Relaxed structures: amorphous As27Si10Ge9Se54

A learned potential made each cell by melting and quenching, and DFT then relaxed it at 0 K.

A cell of the glass, with its volume free (As26Ge9Se53Si10), relaxed in r2SCAN+rVV10:
98
Lattice="14.1869 0 0 0 14.1869 0 0 0 14.1869" pbc="T T T"
Se 12.468 4.441 0.161
Se 9.596 7.04 0.208
Se 1.446 13.347 0.252
Se 8.475 1.741 0.756
Se 6.85 12.112 0.831
Ge 6.621 0.289 0.942
As 3.645 9.664 0.991
As 4.548 11.952 1.588
Se 4.297 4.367 1.734
Se 1.412 10.066 1.802
Se 10.434 12.401 1.804
As 13.071 7.244 2.003
As 12.248 9.627 2.011
Si 10.722 6.998 2.237
As 3.887 1.965 2.31
As 2.05 13.732 2.535
Se 0.169 1.025 2.82
As 11.008 0.192 3.086
Se 5.889 0.903 3.094
Se 6.371 7.489 3.118
Se 10.231 8.988 3.221
Se 9.97 5.087 3.264
As 0.786 5.142 3.736
As 2.656 6.839 3.778
As 1.685 11.459 3.785
Ge 7.918 5.959 4.115
Se 6.922 3.817 4.215
Se 7.398 10.782 4.405
As 13.31 6.846 4.483
Se 13.607 11.274 4.626
Se 3.471 2.283 4.777
As 1.005 8.487 4.8
Ge 12.511 13.401 4.83
Se 9.311 14.138 4.793
Si 6.842 8.659 5.045
As 0.133 0.816 5.245
Se 12.848 2.704 5.478
As 4.905 4.048 5.492
Se 4.742 12.867 5.489
As 1.56 4.363 5.991
As 3.39 6.085 6.003
Se 8.365 7.232 6.038
Se 10.503 10.754 6.247
Si 6.172 11.266 6.268
As 10.7 13.137 6.536
Se 5.271 9.177 6.64
As 3.105 13.554 7.118
Se 1.362 8.353 7.2
Se 6.722 1.398 7.441
Se 0.033 5.393 7.552
Si 13.436 3.248 7.675
As 5.936 3.625 7.734
As 13.52 9.466 8.027
Se 7.329 12.203 8.003
Se 13.601 12.779 8.053
Ge 9.172 10.668 8.23
Se 2.956 11.484 8.28
Ge 4.675 0.716 8.541
Se 12.049 7.625 8.614
Se 0.733 1.91 8.687
Se 11.395 3.148 8.655
Se 3.871 3 8.752
Se 8.392 8.592 9.035
Si 0.99 11.957 9.418
Ge 13.341 0.353 9.872
Se 10.705 11.066 10.005
Se 4.09 7.3 10.233
As 10.517 8.645 10.249
Se 0.428 9.863 10.17
Se 7.196 5.434 10.439
Se 5.477 14.074 10.623
As 12.006 3.482 10.995
Se 13.983 4.974 11.02
As 10.484 5.423 11.025
Se 1.2 13.506 11.04
Se 8.871 2.156 11.179
As 4.04 12.236 11.323
Se 5.971 10.731 11.434
Si 5.309 5.965 11.64
Ge 4.626 8.878 11.943
Se 4.439 3.961 12.175
As 8.523 4.375 12.159
Se 9.191 13.012 12.531
Se 12.85 8.095 12.739
Se 2.666 9.793 12.939
Si 9.517 1.006 13.042
Ge 11.414 6.229 13.112
Se 12.705 11.54 13.128
Si 0.262 4.586 13.216
Se 5.709 7.34 13.423
Se 11.765 0.94 13.609
Ge 3.726 13.047 13.741
Se 4.802 1.044 13.799
Se 1.461 2.718 13.778
Se 1.766 6.22 13.813
As 11.318 9.626 13.849
Si 11.107 12.957 13.856
Si 3.078 4.35 13.991

A cell of the glass, with its volume free (As28Ge9Se55Si10), relaxed in r2SCAN+rVV10:
102
Lattice="14.478 0 0 0 14.478 0 0 0 14.478" pbc="T T T"
Se 13.583 4.206 0.204
Se 8.267 8.356 0.77
Se 9.131 13.208 0.839
As 2.438 4.912 1.137
Si 10.944 0.017 1.31
Se 12.813 13.195 1.452
As 1.154 1.331 1.648
As 6.116 8.771 1.753
As 11.829 7.073 2.039
As 0.481 3.687 2.157
Se 6.422 11.067 2.194
Se 9.189 5.104 2.345
Se 5.59 4.719 2.551
As 4.064 11.476 2.668
As 14.111 7.205 2.93
Se 14.279 9.576 2.964
As 13.951 0.085 3.11
As 11.484 4.807 3.091
Se 10.809 1.305 3.187
Se 2.781 1.651 3.408
Se 7.04 1.681 3.444
Se 3.082 7.65 3.391
Se 10.64 8.628 3.446
Se 0.973 12.717 3.53
Ge 7.572 3.964 3.649
Ge 4.956 6.392 4.097
Se 6.805 7.96 4.137
Si 8.903 0.716 4.302
Se 8.306 13.025 4.418
As 3.456 9.809 4.465
Ge 12.43 9.816 4.473
Se 4.61 12.884 4.572
Ge 2.566 14.077 4.597
Se 11.699 12.015 4.887
Ge 13.489 6.82 5.339
Se 11.541 5.427 5.441
As 5.722 9.729 5.522
Se 13.985 2.33 5.552
Se 8.012 4.809 5.824
Se 4.247 5.367 6.103
Se 9.472 1.336 6.409
Se 13.121 8.842 6.506
Se 0.715 5.773 6.609
Ge 9.049 13.457 6.655
Se 8.963 10.244 6.912
Si 6.113 4.395 7.011
Se 2.262 14.249 6.953
As 10.845 11.769 7.142
Si 0.526 1.223 7.251
Se 5.53 2.226 7.391
As 13.799 3.999 7.367
As 5.385 8.422 7.484
Se 13.113 0.217 8.111
As 7.202 13.237 8.251
Se 1.209 2.957 8.558
Se 5.703 10.436 8.672
Se 6.446 5.611 8.914
As 8.062 11.026 9.048
As 9.655 3.727 9.157
Se 10.458 5.993 9.301
Se 13.948 11.504 9.285
Ge 6.539 2 9.544
Se 8.288 0.409 9.683
Se 11.278 9.255 9.663
Si 13.725 13.622 10.038
As 7.507 4.084 10.402
Se 4.548 1.257 10.704
Se 3.574 7.255 10.849
Se 1.183 0.086 10.886
As 12.756 2.552 10.893
As 3.526 4.826 10.959
Se 2.983 11.169 11.034
As 12.962 10.305 11.11
Se 13.483 4.835 11.214
Se 0.204 8.59 11.178
As 10.319 2.622 11.272
Se 8.112 7.703 11.357
Ge 11.349 5.841 11.527
Si 10.073 8.849 11.547
Se 12.049 13.846 11.594
Si 2.027 12.872 12.213
As 1.709 3.743 12.36
Si 1.56 9.962 12.392
Se 6.858 12.801 12.406
Ge 5.328 0.111 12.641
Se 9.369 10.662 12.738
As 5.108 4.282 12.829
Se 10.021 4.423 12.807
Si 4.259 7.949 12.907
As 13.143 1.127 12.959
Se 11.485 7.741 12.959
Si 7.712 9.09 13.142
Se 5.566 9.869 13.053
As 8.513 14.392 13.26
Se 0.441 11.712 13.398
As 0.857 5.604 13.749
Se 3.348 13.873 13.796
Se 6.749 1.438 13.996
Se 5.449 6.356 13.965
Se 2.49 8.787 14.135
As 3.325 3.101 14.177
Se 11.208 1.72 14.303

A cell of the glass, with its volume free (As26Ge9Se53Si10), relaxed in r2SCAN+rVV10:
98
Lattice="14.2224 0 0 0 14.2224 0 0 0 14.2224" pbc="T T T"
Se 5.584 7.076 0.14
Se 11.93 9.752 0.143
Se 2.854 4.812 0.466
Se 9.467 6.532 0.601
Se 7.154 11.766 0.582
Si 5.115 4.943 0.69
Se 13.206 6.034 0.674
As 8.754 8.776 0.667
Ge 1.188 13.663 0.89
Se 3.745 9.798 0.956
Si 7.043 2.881 1.351
Se 6.167 0.77 1.466
Si 9.96 1.077 1.675
As 0.649 10.431 1.659
Se 12.217 1.238 1.918
As 2.3 2.885 1.855
Si 4.935 8.195 2.046
Se 13.645 12.502 1.992
As 11.351 6.395 2.139
Se 3.165 13.2 2.139
Se 9.152 3.119 2.216
Ge 11.883 8.795 2.338
Se 5.844 4.238 2.725
Se 0.321 3.83 2.845
Se 9.207 13.455 2.809
As 2.79 10.933 2.855
Se 6.769 8.882 3.164
Se 14.04 8.992 3.389
Se 3.725 7.089 3.597
Se 10.367 10.017 3.675
As 0.55 0.635 4.412
As 12.386 1.245 4.37
Ge 8.161 14.027 4.877
Se 6.697 1.684 4.957
Se 3.412 3.518 5.043
As 11.429 13.207 5
Ge 1.043 3.814 5.119
Ge 5.699 7.621 5.07
Se 6.928 12.003 5.122
As 0.613 12.502 5.343
As 11.524 9.313 5.742
Se 10.878 6.97 5.824
Se 0.297 5.945 5.862
Se 4.437 9.901 5.856
As 3.946 14.019 6.04
As 2.374 8.701 6.448
Se 9.834 0.025 6.545
As 0.539 1.858 6.577
Si 2.922 1.914 6.63
Se 8.678 4.226 6.641
Se 12.934 12.627 6.815
As 8.882 7.718 6.993
As 7.363 2.202 7.226
As 3.522 6.595 7.161
Se 2.135 12.85 7.208
Se 9.845 9.922 7.383
As 5.452 3.874 7.542
As 6.961 12.212 7.517
As 1.407 5.673 8
Se 5.374 14.052 7.984
As 5.026 10.753 8.091
Se 3.663 2.674 8.669
As 2.091 9.515 8.797
Ge 8.489 4.821 8.922
Se 12.235 4.589 9.032
As 0.434 7.719 9.116
Se 6.128 8.862 9.094
Se 12.146 0.954 9.22
Ge 3.93 7.903 9.185
Se 9.355 6.995 9.254
Se 6.195 4.888 9.581
Si 11.33 2.803 10.154
Se 9.021 2.944 10.257
Se 12.946 11.657 10.349
Se 1.037 0.479 10.527
Ge 11.122 13.389 10.845
As 7.069 11.851 10.933
Se 9.319 11.258 11.011
Si 12.683 5.126 11.208
Si 1.387 7.037 11.194
Se 3.657 6.811 11.265
Se 11.768 7.212 11.488
Si 13.999 13.136 11.648
Se 0.668 4.948 11.73
As 2.985 13.906 11.689
Se 6.56 14.083 11.886
Se 11.91 3.318 12.339
Se 8.269 8.972 12.59
Se 0.965 8.586 12.809
As 6.368 10.449 12.948
Se 1.579 12.27 13.009
Se 12.441 13.957 12.989
Se 3.326 1.432 13.274
Ge 13.004 7.857 13.396
Se 6.531 3.756 13.521
Se 9.398 0.64 13.719
Si 7.335 13.911 14.016
As 1.103 1.751 14.142

A cell of the glass, with its volume free (As28Ge9Se55Si10), relaxed in r2SCAN+rVV10:
102
Lattice="14.5488 0 0 0 14.5488 0 0 0 14.5488" pbc="T T T"
Ge 11.451 11.316 0.195
Se 5.983 0.824 0.252
Se 10.673 5.788 0.362
Se 2.637 9.149 0.624
As 8.845 8.665 0.791
Se 2.408 5.574 0.95
Si 3.854 7.3 1.051
Ge 0.798 7.437 1.105
Si 6.949 2.588 1.313
As 11.136 7.879 1.536
Se 0.019 13.222 1.687
Se 7.644 12.364 1.885
Si 12.437 14.057 1.861
Ge 14.364 2.493 1.982
Se 13.855 4.829 2.047
Se 12.133 1.747 2.159
Se 5.373 3.965 2.181
Se 7.852 6.83 2.268
As 11.216 10.795 2.592
As 8.806 10.358 2.663
Se 8.138 2.061 3.202
Se 4.631 7.34 3.27
Se 4.312 13.579 3.361
Ge 9.863 6.939 3.467
Se 1.235 1.779 3.723
As 11.299 12.992 3.7
Si 6.303 12.457 3.758
Se 13.478 7.873 3.87
As 2.426 7.829 4.046
Si 6.495 3.383 4.086
As 10.898 4.803 4.165
Se 6.324 10.284 4.477
Se 2.575 10.184 4.656
Se 13.376 12.569 4.922
Ge 12.802 6.033 5.169
Si 4.951 0.195 5.258
Se 7.143 5.229 5.28
Se 9.42 8.405 5.389
Se 0.316 4.912 5.457
Se 7.008 13.774 5.487
Se 12.424 2.015 5.645
Se 5.037 2.446 5.562
As 12.868 9.491 5.741
As 0.244 2.494 5.784
Ge 9.277 4.438 5.987
Ge 4.558 10.059 6.035
Se 9.2 2.069 6.292
As 2.728 6.934 6.388
As 0.517 10.323 6.657
Se 3.141 14.366 6.654
Se 4.918 7.81 6.773
Si 12.762 12.801 7.153
Se 12.595 7.45 7.261
Si 10.26 7.563 7.316
Se 10.555 13.349 7.314
Se 1.327 8.331 7.782
Ge 12.613 1.507 7.986
Se 4.632 11.324 8.021
Se 9.677 5.481 8.08
Se 13.051 10.806 8.231
Se 14.218 14.259 8.163
As 2.359 3.047 8.444
As 7.379 8.579 8.359
As 7.007 11.044 8.375
Se 7.404 0.091 8.492
Se 3.609 0.979 8.671
As 8.97 1.918 8.667
Se 9.715 8.964 9.014
Se 13.335 3.469 9.09
As 10.827 0.341 9.158
As 3.691 4.535 9.931
As 1.551 5.878 10.115
As 0.67 2.416 10.167
Se 1.799 11.185 10.325
As 6.321 7.656 10.436
Ge 6.83 0.162 10.747
Se 13.544 8.857 10.88
As 6.92 11.251 10.862
Se 5.25 13.003 11.078
Se 6.217 2.377 11.313
As 5.116 9.6 11.344
As 1.655 13.348 11.365
Se 2.619 7.57 11.454
As 0.972 4.197 11.874
As 1.086 9.467 11.894
Se 8.108 7.987 12.047
Se 3.265 3.533 12.101
Se 8.664 0.02 12.266
Se 13.985 13.694 12.344
As 12.421 8.548 13.025
Si 7.345 1.66 13.17
Se 9.915 10.445 13.306
Se 14.036 6.651 13.363
As 6.438 9.001 13.473
Se 2.627 13.245 13.616
Se 5.527 6.843 14.109
Se 8.327 3.402 14.227
Si 0.64 14.161 14.228
Se 13.584 10.25 14.296
As 12.785 4.829 14.409
Se 0.982 1.884 14.541
Se 11.313 13.695 14.499

A cell of the glass, with its volume free (As26Ge9Se53Si10), relaxed in r2SCAN+rVV10:
98
Lattice="14.3882 0 0 0 14.3882 0 0 0 14.3882" pbc="T T T"
As 6.235 1.18 0.112
Ge 12.919 4.01 0.065
Se 14.209 12.298 0.106
Se 10.397 12.464 0.118
As 6.307 10.184 0.203
Si 9.831 10.234 0.157
Se 9.354 3.367 0.424
Se 2.847 2.473 0.601
Se 4.604 8.638 0.854
Se 3.754 12.823 0.899
Se 11.785 9.445 1.048
Se 12.091 5.983 1.116
Si 12.274 11.696 1.136
As 8.461 1.268 1.277
Se 5.773 5.079 1.529
Se 8.218 9.54 1.586
Ge 3.591 4.272 1.944
Se 1.981 6.029 1.999
Se 13.61 2.831 2.054
As 5.343 14.365 2.086
As 0.481 12.879 2.368
As 3.193 1.18 2.622
Se 1.468 10.693 2.798
Ge 12.286 4.541 2.993
Se 12.587 12.619 3.188
Se 7.244 1.998 3.268
Se 9.056 12.791 3.55
As 10.065 3.874 3.86
Se 3.76 3.126 3.969
Se 5.478 11.601 3.974
Se 10.882 1.66 4.333
Se 13.624 5.901 4.599
Ge 7.833 0.113 4.682
Si 1.389 10.784 5.068
Se 2.107 12.969 5.303
Se 0.157 2.257 5.446
As 6.316 9.92 5.493
As 9.459 11.571 5.546
Se 2.761 8.984 5.561
As 5.874 13.3 5.633
Se 13.673 10.28 5.791
Se 8.538 6.38 6.004
Si 0.192 4.302 6.139
As 9.393 1.258 6.201
As 10.158 4.6 6.208
Se 2.235 5.274 6.459
As 12.009 6.243 6.455
Se 12.737 13.615 6.633
Se 3.753 1.409 6.702
Ge 10.386 13.468 6.816
As 7.335 11.715 6.883
As 4.405 9.869 7.094
As 14.295 8.47 7.313
Ge 2.12 14.194 7.389
As 12.61 1.391 7.673
Ge 2.932 3.401 7.728
Se 4.988 7.63 7.855
Se 13.286 4.872 7.976
As 9.316 6.913 8.227
Se 8.506 9.174 8.482
Si 0.348 0.923 8.638
Se 12.33 8.646 8.72
Se 4.882 4.207 8.751
As 1.149 9.988 8.811
Se 6.855 0.767 8.879
Se 3.364 12.937 8.973
Se 9.934 13.318 9.153
Si 6.668 8.074 9.34
Se 1.365 2.81 9.464
As 13.217 10.775 9.497
As 9.963 2.752 9.708
As 5.013 2.044 9.848
Se 7.66 6.076 9.794
As 11.383 0.706 9.881
Se 1.693 8.364 10.445
Se 14.35 13.866 10.406
Ge 8.068 1.607 10.745
Si 2.146 13.399 10.834
Se 5.708 9.241 11.025
Se 10.958 3.964 11.539
Se 6.363 2.939 11.675
As 14.04 8.057 11.728
Se 13.241 10.338 11.818
Se 5.783 12.676 11.956
Se 2.438 11.564 12.148
Se 2.939 0.67 12.207
Se 9.011 0.076 12.308
Se 9.306 9.699 12.352
Si 7.191 8.918 12.757
Se 0.289 4.488 12.916
Se 3.675 5.805 12.853
Si 3.84 13.132 13.058
Se 7.265 6.69 13.277
As 11.179 2.505 13.436
As 7.262 13.475 13.643
Se 0.708 8.304 13.906
Ge 1.62 6.14 14.05
Si 5.253 6.623 14.325

A cell of the glass, with its volume free (As28Ge9Se55Si10), relaxed in r2SCAN+rVV10:
102
Lattice="14.3419 0 0 0 14.3419 0 0 0 14.3419" pbc="T T T"
Ge 6.289 2.611 0.181
As 13.965 5.871 0.834
As 5.266 13.907 0.844
Se 13.593 3.475 0.99
Se 10.818 10.586 1.341
Se 7.572 13.273 1.255
Se 0.041 9.429 1.371
Se 3.299 8.165 1.667
Se 13.411 13.067 1.705
Se 2.926 4.454 2.067
Ge 8.946 3.278 2.244
Si 12.882 10.936 2.247
As 5.485 1.646 2.33
As 10.804 8.431 2.437
Se 1.425 0.986 2.726
Ge 0.94 3.306 2.656
Se 10.649 4.867 2.733
Si 1.929 9.725 2.678
Se 2.701 11.849 2.725
Se 8.449 7.986 2.89
Se 7.069 4.524 3.057
As 7.315 0.2 3.298
Ge 3.006 6.47 3.337
Se 9.392 1.373 3.549
Si 8.826 5.863 3.692
As 5.722 10.939 4.235
Se 1.036 6.928 4.548
Se 12.777 10.861 4.512
Se 4.948 6.826 4.671
As 10.987 9.289 4.761
Si 0.626 1.284 4.859
Se 0.232 3.571 4.888
Se 1.748 9.158 4.879
As 3.883 14.327 4.932
Se 11.98 7.058 5
Se 13.086 0.015 5.062
As 3.552 11.793 5.174
As 7.677 11.636 5.583
As 6.645 9.436 5.943
Se 8.686 5.559 5.976
As 5.028 5.011 6.312
Se 5.673 0.724 6.379
Se 2.174 0.748 6.464
Si 10.746 6.206 6.713
Se 12.103 4.408 7.105
Ge 6.453 12.988 7.216
Se 10.04 0.961 7.372
Se 13.775 8.783 7.403
Se 11.423 12.013 7.432
Se 2.939 5.025 7.544
As 13.014 13.843 7.459
Se 0.519 12.218 7.833
Se 4.423 11.933 7.869
Se 3.317 8.626 7.98
Se 6.157 6.235 8.112
As 5.435 9.763 8.135
Si 13.172 10.78 8.291
Ge 10.825 2.964 8.485
Se 10.365 7.578 8.5
Si 4.013 6.593 8.803
Si 12.538 8.065 9.177
Se 7.279 13.278 9.422
Ge 9.296 0.217 9.514
Se 8.925 3.907 9.473
Se 1.425 3.5 10.131
Se 12.396 2.394 10.157
Se 13.579 6.353 10.257
Se 3.433 0.163 10.362
Se 12.463 10.02 10.366
Se 5.209 3.026 10.585
Se 10.811 13.102 10.613
Se 2.505 11.026 10.771
Se 14.171 13.66 10.782
As 8.13 10.182 10.936
As 8.739 2.115 11.028
Si 3.067 2.307 11.14
Se 3.585 6.517 11.052
Se 7.396 6.207 11.241
As 5.845 9.172 11.204
Si 1.953 13.129 11.458
Ge 5.394 5.079 11.765
As 4.743 11.398 11.751
As 10.957 2.272 12.085
As 14.094 7.595 12.24
As 0.42 3.686 12.364
Se 10.87 5.606 12.394
Se 9.346 8.848 12.675
Se 7.897 11.838 12.689
As 10.984 14.205 12.727
As 13.463 0.267 12.884
Se 5.524 0.854 13.137
Se 2.339 2.498 13.284
As 1.245 5.893 13.281
Ge 8.692 6.361 13.406
As 5.892 8.715 13.633
As 12.14 6.999 13.809
As 14.038 12.429 13.821
Se 2.058 13.144 13.76
Se 4.38 10.565 13.992
Se 5.364 4.809 14.121
Se 8.67 2.864 14.282
As 7.902 10.032 14.269
